Relaxed surfaces of Na5Al32Ge4 (P4mm)

Miller indices refer to the conventional cell with roughly a = 4.0 Å, c = 45.0 Å. A slab's termination, or an adsorbate's site, needn't be the most stable one. Unless it was free, the lattice is the bulk crystal's, which may come from another functional.

A (001) slab (32 Al, 4 Ge and 5 Na atoms), relaxed in r2SCAN+rVV10 with the first 34 atoms held:
41
Lattice="4.0339 0 0 0 4.0339 0 0 0 57.4574" pbc="T T F"
Al 2.017 0 12.29
Al 0 2.017 12.29
Al 2.017 2.017 14.233
Al 0 0 14.335
Al 2.017 0 16.255
Al 0 2.017 16.255
Al 0 0 18.225
Al 2.017 2.017 18.214
Al 2.017 0 20.184
Al 0 2.017 20.184
Al 2.017 2.017 22.148
Al 0 0 22.15
Al 2.017 0 24.113
Al 0 2.017 24.113
Al 0 0 26.078
Al 2.017 2.017 26.078
Al 2.017 0 28.044
Al 0 2.017 28.044
Al 0 0 30.006
Al 2.017 2.017 30.008
Al 2.017 0 31.971
Al 0 2.017 31.971
Al 0 0 33.927
Al 2.017 2.017 33.943
Al 2.017 0 35.898
Al 0 2.017 35.898
Al 0 0 37.814
Al 2.017 2.017 37.931
Al 2.017 0 39.871
Al 0 2.017 39.871
Ge 0 0 41.544
Na 2.017 2.017 42.588
Na 0 0 44.647
Ge 2.017 2.017 45.753
Na 0 0 7.317
Na 2.017 2.017 9.592
Ge 0 0 10.597
Al 2.017 0 47.36
Al 0 2.017 47.36
Ge 0 0 48.98
Na 2.017 2.017 50.019

A (117) slab (128 Al, 16 Ge and 20 Na atoms, net moment 0.2 μB), relaxed in r2SCAN+rVV10 with the first 82 atoms held:
164
Lattice="5.7048 0 0 2.8524 49.1019 0 0 0 28.7258" pbc="T T F"
Ge 5.705 38.007 11.947
Al 1.426 6.488 11.968
Al 4.279 6.488 11.968
Na 5.705 31.016 11.957
Ge 2.852 45.098 11.981
Al 2.852 17.201 12.053
Al 5.705 17.204 12.054
Al 4.279 27.954 12.155
Al 7.131 27.954 12.155
Na 2.852 38.991 12.385
Al 2.852 4.119 12.474
Al 5.705 4.109 12.47
Al 1.426 14.829 12.558
Al 4.279 14.829 12.558
Al 5.705 25.494 12.622
Al 4.279 35.954 12.594
Al 7.131 35.954 12.594
Al 2.852 25.602 12.67
Na 2.852 32.897 12.794
Al 1.426 1.739 12.976
Al 4.279 1.739 12.976
Al 2.852 12.454 13.062
Al 5.705 12.453 13.061
Al 1.426 23.164 13.146
Al 4.279 23.164 13.146
Ge 5.705 33.908 13.245
Na 5.705 41.021 13.288
Al 5.705 48.413 13.457
Al 2.852 48.507 13.498
Al 1.426 10.078 13.565
Al 4.279 10.078 13.565
Al 2.852 20.784 13.647
Al 5.705 20.798 13.654
Al 4.279 46.059 13.969
Al 7.131 46.059 13.969
Al 2.852 7.705 14.07
Al 5.705 7.703 14.069
Ge 5.705 28.903 14.139
Al 1.426 18.417 14.155
Al 4.279 18.417 14.155
Na 2.852 43.014 14.175
Al 1.426 5.328 14.574
Al 4.279 5.328 14.574
Na 2.852 29.856 14.563
Ge 2.852 36.848 14.553
Ge 5.705 43.938 14.587
Al 2.852 16.044 14.66
Al 5.705 16.041 14.659
Al 4.279 26.794 14.761
Al 7.131 26.794 14.761
Na 5.705 37.831 14.991
Al 2.852 2.949 15.075
Al 5.705 2.959 15.08
Al 1.426 13.669 15.164
Al 4.279 13.669 15.164
Al 2.852 24.335 15.228
Al 4.279 34.794 15.2
Al 7.131 34.794 15.2
Al 5.705 24.442 15.276
Na 5.705 31.737 15.4
Al 1.426 0.579 15.582
Al 4.279 0.579 15.582
Al 2.852 11.293 15.667
Al 5.705 11.294 15.668
Al 1.426 22.004 15.752
Al 4.279 22.004 15.752
Ge 2.852 32.748 15.85
Na 2.852 39.861 15.894
Al 2.852 47.254 16.062
Al 5.705 47.347 16.104
Al 1.426 8.918 16.171
Al 4.279 8.918 16.171
Al 2.852 19.638 16.26
Al 5.705 19.624 16.253
Al 4.279 44.899 16.575
Al 7.131 44.899 16.575
Al 2.852 6.543 16.675
Al 5.705 6.545 16.676
Ge 2.852 27.743 16.745
Al 1.426 17.257 16.761
Al 4.279 17.257 16.761
Na 5.705 41.854 16.781
Al 2.852 27.648 7.535
Al 5.705 27.866 7.527
Al 4.306 25.362 7.966
Al 7.104 25.362 7.966
Ge 5.705 30.467 8.188
Al 2.853 23.007 8.416
Na 5.705 39.535 8.443
Al 5.705 23.008 8.471
Na 2.852 31.838 8.801
Al 1.434 20.675 8.975
Al 4.271 20.675 8.975
Ge 2.852 39.152 9.271
Al 5.705 18.305 9.448
Al 2.853 18.311 9.465
Al 4.226 29.025 9.616
Al 7.183 29.025 9.616
Al 1.42 15.944 9.943
Al 4.285 15.944 9.943
Na 5.705 34.188 9.974
Al 4.264 37.211 9.96
Al 7.145 37.211 9.96
Al 2.852 26.577 10.057
Al 5.705 26.695 10.104
Al 2.852 13.577 10.445
Al 5.705 13.564 10.456
Ge 2.852 35.091 10.495
Na 2.853 42.01 10.475
Al 1.425 24.274 10.558
Al 4.28 24.274 10.557
Al 1.43 11.204 10.953
Al 4.275 11.204 10.954
Al 2.852 21.945 11.061
Al 5.705 21.922 11.085
Al 2.853 8.831 11.446
Al 5.705 8.835 11.447
Al 4.265 47.304 11.442
Al 7.145 47.305 11.442
Ge 2.852 30.082 11.533
Na 5.705 44.373 11.477
Al 1.427 19.569 11.584
Al 4.278 19.569 11.584
Al 1.425 4.187 17.143
Al 4.28 4.187 17.143
Ge 2.852 42.759 17.226
Al 2.852 14.914 17.283
Al 5.705 14.916 17.287
Al 4.273 25.576 17.273
Al 7.136 25.576 17.272
Ge 5.706 35.655 17.283
Na 5.705 28.678 17.414
Al 2.853 1.833 17.639
Al 5.705 1.818 17.662
Na 2.852 36.49 17.715
Al 1.423 12.546 17.776
Al 4.281 12.546 17.775
Al 4.278 33.547 17.873
Al 7.132 33.546 17.873
Al 4.28 48.593 18.165
Al 7.13 48.593 18.166
Al 2.852 10.187 18.277
Al 5.705 10.172 18.282
Na 2.852 30.641 18.358
Ge 5.705 31.634 18.494
Na 5.704 38.544 18.598
Al 5.705 46.202 18.62
Al 2.852 46.296 18.679
Al 1.432 7.812 18.786
Al 4.272 7.811 18.786
Al 4.23 43.887 19.134
Al 7.179 43.887 19.135
Al 2.852 5.455 19.279
Al 5.705 5.452 19.266
Al 1.421 3.095 19.75
Al 4.284 3.095 19.75
Na 2.852 41.236 20.166
Al 2.853 0.764 20.253
Al 5.704 0.778 20.304
Ge 5.705 42.553 20.678
Al 4.301 47.536 20.764
Al 7.108 47.536 20.764
Al 5.705 45.128 21.225
Al 2.852 45.265 21.221

A (100) slab (96 Al, 12 Ge and 15 Na atoms, net moment 1.5 μB), relaxed in r2SCAN+rVV10 with the first 41 atoms held:
123
Lattice="4.0339 0 0 0 44.8589 0 0 0 24.9048" pbc="T T F"
Na 0 0.042 11.444
Ge 0 3.235 11.444
Al 2.017 4.921 11.444
Al 0 6.966 11.444
Al 2.017 8.886 11.444
Al 0 10.856 11.444
Al 2.017 12.815 11.444
Al 0 14.782 11.444
Al 2.017 16.744 11.444
Al 0 18.709 11.444
Al 2.017 20.675 11.444
Al 0 22.637 11.444
Al 2.017 24.602 11.444
Al 0 26.558 11.444
Al 2.017 28.529 11.444
Al 0 30.445 11.444
Al 2.017 32.502 11.444
Ge 0 34.176 11.444
Na 0 37.278 11.444
Al 2.017 39.989 11.444
Ge 0 41.602 11.444
Na 2.017 2.223 13.461
Al 0 4.921 13.461
Al 2.017 6.864 13.461
Al 0 8.886 13.461
Al 2.017 10.845 13.461
Al 0 12.815 13.461
Al 2.017 14.779 13.461
Al 0 16.744 13.461
Al 2.017 18.71 13.461
Al 0 20.675 13.461
Al 2.017 22.64 13.461
Al 0 24.602 13.461
Al 2.017 26.574 13.461
Al 0 28.529 13.461
Al 2.017 30.563 13.461
Al 0 32.502 13.461
Na 2.017 35.219 13.461
Ge 2.017 38.385 13.461
Al 0 39.989 13.461
Na 2.017 42.679 13.461
Na 0 0.11 7.046
Ge 0 3.377 7.262
Ge 0 34.045 7.3
Na 0 37.22 7.254
Ge 0 41.662 7.255
Al 2.017 4.922 7.373
Al 0 6.919 7.429
Al 2.017 8.861 7.446
Al 0 10.847 7.439
Al 2.017 12.816 7.427
Al 0 14.772 7.426
Al 2.017 16.748 7.425
Al 0 18.707 7.411
Al 2.017 20.664 7.426
Al 0 22.639 7.424
Al 2.017 24.594 7.426
Al 0 26.563 7.436
Al 2.017 28.541 7.447
Al 0 30.481 7.43
Al 2.017 32.504 7.38
Al 2.017 40.252 7.424
Na 2.017 2.233 9.311
Na 2.017 35.202 9.332
Ge 2.017 38.409 9.286
Al 0 40.058 9.342
Al 0 4.869 9.407
Al 2.017 6.854 9.433
Al 0 8.877 9.437
Al 0 12.829 9.446
Al 2.017 14.777 9.442
Al 0 16.747 9.438
Al 2.017 18.708 9.435
Al 0 20.668 9.44
Al 2.017 22.636 9.441
Al 0 24.583 9.442
Al 0 28.533 9.436
Al 2.017 30.565 9.431
Al 0 32.545 9.416
Na 2.017 42.778 9.367
Al 2.017 10.855 9.451
Al 2.017 26.557 9.45
Al 0 6.982 15.436
Al 0 30.433 15.442
Al 2.017 4.915 15.457
Al 2.017 8.92 15.466
Al 0 10.875 15.466
Al 2.017 12.829 15.467
Al 0 14.788 15.466
Al 2.017 16.749 15.46
Al 0 18.711 15.468
Al 2.017 20.674 15.46
Al 0 22.633 15.467
Al 2.017 24.592 15.468
Al 0 26.546 15.468
Al 2.017 28.501 15.471
Al 2.017 32.509 15.461
Na 0 37.21 15.545
Al 2.017 39.943 15.536
Ge 0 3.23 15.599
Ge 0 34.171 15.587
Ge 0 41.609 15.593
Na 0 0.074 15.716
Al 2.017 6.949 17.437
Al 2.017 30.496 17.438
Al 0 5.139 17.472
Al 0 8.917 17.494
Al 2.017 10.884 17.472
Al 0 12.837 17.486
Al 2.017 14.807 17.474
Al 0 16.75 17.481
Al 2.017 18.709 17.486
Al 0 20.67 17.484
Al 2.017 22.609 17.477
Al 0 24.582 17.49
Al 2.017 26.537 17.474
Al 0 28.508 17.501
Al 0 32.321 17.473
Al 0 39.748 17.454
Ge 2.017 38.369 17.632
Na 2.017 35.146 17.748
Na 2.017 42.38 17.735
Na 2.017 2.609 17.85

A (117) slab (128 Al, 16 Ge and 20 Na atoms, net moment 0.8 μB), relaxed in r2SCAN+rVV10 with the first 97 atoms held:
164
Lattice="5.7048 0 0 2.8524 49.1019 0 0 0 29.8148" pbc="T T F"
Al 1.426 23.164 11.629
Al 4.279 23.164 11.629
Ge 5.705 33.908 11.728
Na 5.705 41.021 11.771
Al 1.426 10.078 12.048
Al 4.279 10.078 12.048
Al 2.852 20.784 12.13
Al 5.705 20.798 12.137
Al 4.279 46.059 12.453
Al 7.131 46.059 12.453
Al 2.852 7.705 12.553
Al 5.705 7.703 12.552
Al 1.426 18.417 12.638
Al 4.279 18.417 12.638
Ge 5.705 28.903 12.622
Na 2.852 43.014 12.658
Na 2.852 29.856 13.046
Ge 2.852 36.848 13.036
Al 1.426 5.328 13.057
Al 4.279 5.328 13.057
Al 2.852 16.044 13.143
Al 5.705 16.041 13.142
Ge 5.705 43.938 13.07
Al 4.279 26.794 13.244
Al 7.131 26.794 13.244
Na 5.705 37.831 13.474
Al 2.852 2.949 13.558
Al 5.705 2.959 13.563
Al 1.426 13.669 13.647
Al 4.279 13.669 13.647
Al 2.852 24.335 13.711
Al 4.279 34.794 13.683
Al 7.131 34.794 13.683
Al 5.705 24.442 13.759
Na 5.705 31.737 13.883
Al 1.426 0.579 14.065
Al 4.279 0.579 14.065
Al 2.852 11.293 14.15
Al 5.705 11.294 14.151
Al 1.426 22.004 14.235
Al 4.279 22.004 14.235
Ge 2.852 32.748 14.334
Na 2.852 39.861 14.377
Al 2.852 47.254 14.546
Al 5.705 47.347 14.587
Al 1.426 8.918 14.654
Al 4.279 8.918 14.654
Al 2.852 19.638 14.743
Al 5.705 19.624 14.736
Al 4.279 44.899 15.058
Al 7.131 44.899 15.058
Al 2.852 6.543 15.158
Al 5.705 6.545 15.159
Al 1.426 17.257 15.244
Al 4.279 17.257 15.244
Ge 2.852 27.743 15.228
Na 5.705 41.854 15.264
Ge 5.705 35.688 15.642
Al 1.426 4.168 15.663
Al 4.279 4.168 15.663
Al 2.852 14.881 15.748
Al 5.705 14.884 15.749
Na 5.705 28.696 15.652
Ge 2.852 42.778 15.676
Al 4.279 25.634 15.85
Al 7.131 25.634 15.85
Na 2.852 36.671 16.08
Al 2.852 1.799 16.169
Al 5.705 1.789 16.164
Al 1.426 12.509 16.253
Al 4.279 12.509 16.253
Al 5.705 23.175 16.317
Al 4.279 33.634 16.289
Al 7.131 33.634 16.289
Al 2.852 23.282 16.365
Na 2.852 30.577 16.489
Al 4.279 48.521 16.671
Al 7.131 48.521 16.671
Al 2.852 10.134 16.757
Al 5.705 10.133 16.756
Al 1.426 20.844 16.841
Al 4.279 20.844 16.841
Ge 5.705 31.588 16.939
Na 5.705 38.701 16.983
Al 5.705 46.094 17.151
Al 2.852 46.187 17.193
Al 1.426 7.758 17.26
Al 4.279 7.758 17.26
Al 2.852 18.464 17.342
Al 5.705 18.478 17.349
Al 4.279 43.739 17.664
Al 7.131 43.739 17.664
Al 2.852 5.385 17.765
Al 5.705 5.383 17.764
Al 1.426 16.097 17.85
Al 4.279 16.097 17.85
Na 2.852 40.694 17.87
Na 5.705 39.691 6.97
Ge 5.705 30.807 7.225
Na 2.852 31.823 7.317
Ge 2.852 39.392 7.91
Al 4.267 28.965 8.066
Al 7.142 28.965 8.066
Na 5.705 34.138 8.429
Al 2.852 26.585 8.532
Al 4.277 37.403 8.505
Al 7.133 37.403 8.505
Al 5.705 26.646 8.641
Ge 2.852 35.25 8.905
Al 1.429 24.247 9.045
Al 4.276 24.247 9.045
Na 2.852 42.363 9.152
Al 2.852 21.887 9.542
Al 5.705 21.91 9.509
Na 5.705 46.081 9.665
Al 1.418 19.537 10.009
Al 4.286 19.537 10.009
Ge 2.852 29.998 10.016
Na 5.705 31.035 10.335
Al 2.852 17.175 10.52
Al 5.705 17.161 10.523
Ge 2.852 45.345 10.504
Ge 5.705 38.093 10.558
Al 4.277 27.934 10.692
Al 7.132 27.934 10.692
Na 2.852 39.045 10.928
Al 1.43 14.799 11.029
Al 4.275 14.799 11.029
Al 4.268 35.982 11.031
Al 7.142 35.982 11.031
Al 5.705 25.483 11.139
Na 2.852 32.949 11.117
Al 2.852 25.59 11.188
Al 2.852 12.428 11.532
Al 5.705 12.427 11.532
Al 1.423 3.035 18.235
Al 4.282 3.035 18.235
Al 2.852 13.746 18.376
Al 5.705 13.751 18.378
Ge 5.705 41.596 18.428
Al 2.852 0.674 18.747
Al 5.705 0.687 18.735
Al 1.426 11.385 18.866
Al 4.279 11.385 18.866
Al 4.279 47.462 19.265
Al 7.13 47.462 19.265
Al 2.852 9.022 19.375
Al 5.705 9.026 19.376
Al 2.852 45.088 19.69
Al 5.705 45.139 19.737
Al 1.423 6.661 19.883
Al 4.281 6.661 19.883
Al 4.243 42.744 20.275
Al 7.166 42.744 20.275
Al 2.852 4.318 20.357
Al 5.705 4.315 20.37
Al 1.432 1.971 20.844
Al 4.273 1.971 20.844
Al 2.852 48.772 21.358
Al 5.705 48.77 21.399
Al 4.289 46.462 21.856
Al 7.121 46.462 21.856
Al 5.705 44.058 22.234
Al 2.852 44.102 22.291

A (001) slab (32 Al, 4 Ge and 5 Na atoms), relaxed in r2SCAN+rVV10 with the first 34 atoms held:
41
Lattice="4.0339 0 0 0 4.0339 0 0 0 57.4971" pbc="T T F"
Al 2.017 2.017 12.051
Al 0 0 12.153
Al 2.017 0 14.073
Al 0 2.017 14.073
Al 0 0 16.043
Al 2.017 2.017 16.032
Al 2.017 0 18.002
Al 0 2.017 18.002
Al 0 0 19.968
Al 2.017 2.017 19.966
Al 2.017 0 21.931
Al 0 2.017 21.931
Al 0 0 23.896
Al 2.017 2.017 23.897
Al 2.017 0 25.862
Al 0 2.017 25.862
Al 0 0 27.824
Al 2.017 2.017 27.826
Al 2.017 0 29.789
Al 0 2.017 29.789
Al 0 0 31.745
Al 2.017 2.017 31.761
Al 2.017 0 33.716
Al 0 2.017 33.716
Al 0 0 35.632
Al 2.017 2.017 35.749
Al 2.017 0 37.689
Al 0 2.017 37.689
Ge 0 0 39.362
Na 2.017 2.017 40.406
Na 0 0 42.465
Ge 2.017 2.017 43.571
Al 2.017 0 45.176
Al 0 2.017 45.176
Na 2.017 2.017 7.371
Ge 0 0 8.398
Al 2.017 0 10.088
Al 0 2.017 10.088
Ge 0 0 46.794
Na 2.017 2.017 47.952
Na 0 0 50.466

A (112) slab (128 Al, 16 Ge and 20 Na atoms, net moment 1.2 μB), relaxed in r2SCAN+rVV10 with the first 60 atoms held:
164
Lattice="5.7048 0 0 0 45.2202 0 0 0 25.9625" pbc="T T F"
Al 1.426 12.173 10.911
Al 4.279 12.173 10.911
Na 2.852 1.486 10.989
Ge 0 2.49 11.117
Al 0 26.002 11.232
Al 2.852 25.986 11.23
Al 1.426 16.071 11.407
Al 4.279 16.071 11.407
Al 1.426 39.49 11.509
Al 4.279 39.49 11.509
Al 2.852 6.09 11.575
Al 0 6.191 11.588
Al 2.852 29.842 11.72
Al 0 29.959 11.735
Al 1.426 19.97 11.902
Al 4.279 19.97 11.902
Al 0 10.05 12.079
Al 2.852 10.039 12.077
Ge 2.852 33.543 12.191
Na 0 34.578 12.322
Al 1.426 23.866 12.398
Al 4.279 23.866 12.398
Al 0 13.944 12.574
Al 2.852 13.942 12.573
Na 2.852 36.62 12.582
Al 1.426 3.982 12.745
Al 4.279 3.982 12.745
Ge 0 37.718 12.722
Al 1.426 27.761 12.893
Al 4.279 27.761 12.893
Al 0 17.84 13.069
Al 2.852 17.841 13.069
Ge 2.852 40.91 13.128
Al 1.426 7.916 13.245
Al 4.279 7.916 13.245
Na 0 41.978 13.264
Al 1.426 31.703 13.395
Al 4.279 31.703 13.395
Na 2.852 44.182 13.544
Al 0 21.737 13.565
Al 2.852 21.739 13.565
Al 1.426 11.813 13.74
Al 4.279 11.813 13.74
Na 0 1.126 13.819
Ge 2.852 2.13 13.947
Al 0 25.626 14.059
Al 2.852 25.642 14.061
Al 1.426 15.711 14.236
Al 4.279 15.711 14.236
Al 1.426 39.13 14.339
Al 4.279 39.13 14.339
Al 0 5.73 14.405
Al 2.852 5.831 14.417
Al 0 29.482 14.55
Al 2.852 29.599 14.565
Al 1.426 19.61 14.732
Al 4.279 19.61 14.732
Al 0 9.679 14.907
Al 2.852 9.69 14.908
Ge 0 33.183 15.02
Na 0 41.686 6.451
Ge 2.852 41.594 7.38
Al 0 18.466 7.487
Al 2.852 18.458 7.479
Na 2.852 44.595 7.568
Na 0 2.678 7.678
Al 1.423 8.524 7.652
Al 4.282 8.524 7.652
Al 1.435 32.218 7.78
Al 4.27 32.218 7.78
Ge 2.852 3.843 7.978
Al 0 22.411 7.964
Al 2.852 22.41 7.971
Al 1.419 12.474 8.151
Al 4.286 12.474 8.151
Al 0 26.318 8.464
Al 2.852 26.306 8.471
Al 2.852 6.382 8.627
Al 1.427 16.375 8.595
Al 4.278 16.375 8.595
Al 1.419 39.988 8.652
Al 4.286 39.988 8.652
Al 0 6.477 8.834
Al 0 30.186 8.928
Al 1.43 20.289 9.043
Al 4.275 20.289 9.043
Al 2.852 30.277 9.066
Al 0 10.337 9.226
Al 2.852 10.35 9.205
Na 2.852 34.971 9.245
Ge 0 33.907 9.254
Al 1.428 24.203 9.546
Al 4.277 24.203 9.546
Na 0 37.061 9.479
Al 0 14.304 9.705
Al 2.852 14.302 9.703
Ge 2.852 38.121 9.759
Al 1.398 4.353 9.974
Al 4.307 4.353 9.974
Al 1.42 28.104 10.023
Al 4.285 28.104 10.023
Al 0 18.188 10.26
Al 2.852 18.187 10.254
Na 0 44.548 10.298
Al 1.449 8.243 10.432
Al 4.256 8.243 10.432
Ge 0 41.339 10.374
Na 2.852 42.352 10.397
Al 1.395 32.109 10.581
Al 4.31 32.109 10.581
Al 0 22.08 10.739
Al 2.852 22.085 10.74
Al 1.426 23.533 15.222
Al 4.279 23.533 15.222
Al 0 13.589 15.393
Al 2.852 13.59 15.389
Na 2.852 34.198 15.449
Na 0 36.216 15.421
Ge 2.852 37.292 15.464
Al 1.391 3.585 15.559
Al 4.314 3.585 15.559
Al 1.45 27.442 15.705
Al 4.255 27.442 15.705
Al 0 17.486 15.934
Al 2.852 17.489 15.937
Al 1.419 7.572 16.108
Al 4.285 7.572 16.108
Ge 0 40.491 16.13
Al 1.385 31.335 16.175
Al 4.32 31.335 16.175
Na 2.852 41.436 16.27
Al 0 21.404 16.416
Al 2.852 21.404 16.429
Al 1.425 11.495 16.611
Al 4.28 11.495 16.611
Na 0 43.737 16.621
Na 2.852 0.861 16.846
Ge 0 1.77 16.894
Al 0 25.349 16.907
Al 2.852 25.337 16.941
Al 1.423 15.409 17.043
Al 4.281 15.409 17.043
Al 2.852 5.417 17.087
Al 0 5.49 17.215
Al 1.425 38.588 17.225
Al 4.28 38.588 17.225
Al 0 29.2 17.307
Al 1.427 19.294 17.499
Al 4.278 19.294 17.499
Al 2.852 29.312 17.526
Al 0 9.366 17.667
Al 2.852 9.37 17.659
Al 1.417 23.219 17.994
Al 4.288 23.219 17.994
Al 0 13.332 18.171
Al 2.852 13.332 18.164
Ge 2.852 31.841 18.16
Na 0 33.607 18.217
Al 1.434 3.48 18.376
Al 4.27 3.48 18.376
Ge 0 36.902 18.378
Al 1.419 27.16 18.491
Al 4.286 27.16 18.491
Na 2.852 36.576 19.197

A (116) slab (128 Al, 16 Ge and 20 Na atoms, net moment 0.4 μB), relaxed in r2SCAN+rVV10 with the first 94 atoms held:
164
Lattice="5.7048 0 0 0 48.0128 0 0 0 29.1578" pbc="T T F"
Al 1.426 3.727 11.718
Al 4.279 3.727 11.718
Na 0 31.889 11.777
Na 2.852 39.875 11.771
Al 1.426 12.086 11.854
Al 4.279 12.086 11.854
Al 1.426 20.444 11.99
Al 4.279 20.444 11.99
Al 1.426 28.842 12.141
Al 4.279 28.842 12.141
Al 1.426 36.854 12.145
Al 4.279 36.854 12.145
Al 0 1.329 12.33
Al 2.852 1.425 12.366
Al 0 9.744 12.487
Al 2.852 9.742 12.486
Na 2.852 33.813 12.511
Al 0 18.102 12.623
Al 2.852 18.1 12.622
Na 0 41.951 12.563
Al 0 26.412 12.74
Al 2.852 26.522 12.782
Ge 0 34.847 12.905
Al 1.426 47.019 12.97
Al 4.279 47.019 12.97
Al 1.426 7.398 13.118
Al 4.279 7.398 13.118
Al 1.426 15.758 13.255
Al 4.279 15.758 13.255
Na 2.852 43.99 13.34
Al 1.426 24.113 13.39
Al 4.279 24.113 13.39
Al 0 5.049 13.749
Ge 0 44.935 13.701
Al 2.852 5.059 13.753
Al 0 13.413 13.887
Al 2.852 13.414 13.887
Al 0 21.778 14.025
Al 2.852 21.763 14.02
Ge 0 29.897 14.07
Ge 2.852 37.853 14.052
Al 1.426 2.711 14.383
Al 4.279 2.711 14.383
Na 2.852 30.872 14.442
Na 0 38.859 14.436
Al 1.426 11.069 14.519
Al 4.279 11.069 14.519
Al 1.426 19.427 14.655
Al 4.279 19.427 14.655
Al 1.426 27.826 14.806
Al 4.279 27.826 14.806
Al 1.426 35.837 14.81
Al 4.279 35.837 14.81
Al 2.852 0.313 14.995
Al 0 0.408 15.031
Al 0 8.725 15.151
Al 2.852 8.727 15.152
Na 0 32.796 15.176
Na 2.852 40.934 15.228
Al 0 17.083 15.287
Al 2.852 17.086 15.288
Al 2.852 25.395 15.405
Al 0 25.505 15.447
Ge 2.852 33.83 15.57
Al 1.426 46.002 15.635
Al 4.279 46.002 15.635
Al 1.426 6.381 15.783
Al 4.279 6.381 15.783
Al 1.426 14.742 15.92
Al 4.279 14.742 15.92
Na 0 42.973 16.005
Al 1.426 23.097 16.055
Al 4.279 23.097 16.055
Al 0 4.043 16.418
Al 2.852 4.032 16.414
Ge 2.852 43.918 16.366
Al 0 12.397 16.552
Al 2.852 12.396 16.552
Al 0 20.747 16.685
Al 2.852 20.762 16.69
Ge 2.852 28.88 16.735
Ge 0 36.836 16.717
Al 1.426 1.694 17.048
Al 4.279 1.694 17.048
Na 0 29.855 17.107
Na 2.852 37.842 17.101
Al 1.426 10.052 17.184
Al 4.279 10.052 17.184
Al 1.426 18.411 17.32
Al 4.279 18.411 17.32
Al 1.426 26.809 17.471
Al 4.279 26.809 17.471
Al 1.426 34.821 17.475
Al 4.279 34.821 17.475
Al 2.852 28.29 7.539
Al 0 28.49 7.523
Na 0 40.245 7.8
Ge 0 31.117 8.034
Al 1.403 26.024 8.085
Al 4.302 26.024 8.085
Na 2.852 32.513 8.554
Al 0 23.702 8.711
Al 2.852 23.697 8.659
Ge 2.852 39.934 8.69
Al 1.434 21.398 9.335
Al 4.271 21.398 9.335
Al 1.478 29.768 9.549
Al 4.227 29.768 9.549
Al 1.424 38.044 9.494
Al 4.28 38.044 9.494
Na 0 35.002 9.638
Na 2.852 42.83 9.699
Al 0 19.059 9.947
Al 2.852 19.07 9.963
Al 2.852 27.35 10.111
Ge 2.852 35.94 10.088
Al 0 27.464 10.16
Al 1.436 0.084 10.394
Al 4.269 0.084 10.394
Al 1.423 16.738 10.58
Al 4.282 16.738 10.58
Na 0 45.187 10.588
Al 1.426 25.079 10.735
Al 4.279 25.079 10.735
Ge 2.852 45.91 10.945
Al 0 14.406 11.201
Al 2.852 14.408 11.2
Al 0 22.764 11.387
Al 2.852 22.779 11.366
Ge 2.852 30.934 11.401
Ge 0 38.92 11.49
Al 0 47.364 17.641
Al 2.852 47.459 17.685
Al 0 7.732 17.804
Al 2.852 7.732 17.809
Al 0 16.098 17.975
Al 2.852 16.099 17.973
Na 0 39.807 18.03
Na 2.852 31.912 18.195
Ge 0 32.953 18.242
Al 1.464 45.06 18.238
Al 4.241 45.06 18.238
Al 1.425 5.404 18.429
Al 4.28 5.404 18.429
Al 1.426 13.772 18.6
Al 4.279 13.772 18.6
Al 0 3.069 19.04
Al 2.852 3.074 19.053
Al 0 11.445 19.216
Al 2.852 11.451 19.212
Na 2.852 42.438 19.352
Al 1.414 0.711 19.757
Al 4.29 0.711 19.757
Al 1.431 9.125 19.843
Al 4.274 9.125 19.843
Ge 0 43.72 19.789
Al 0 46.329 20.287
Al 2.852 46.469 20.26
Al 0 6.821 20.47
Al 2.852 6.825 20.474
Al 1.435 4.514 21.074
Al 4.27 4.514 21.074
Al 0 2.222 21.665
Al 2.852 2.223 21.661
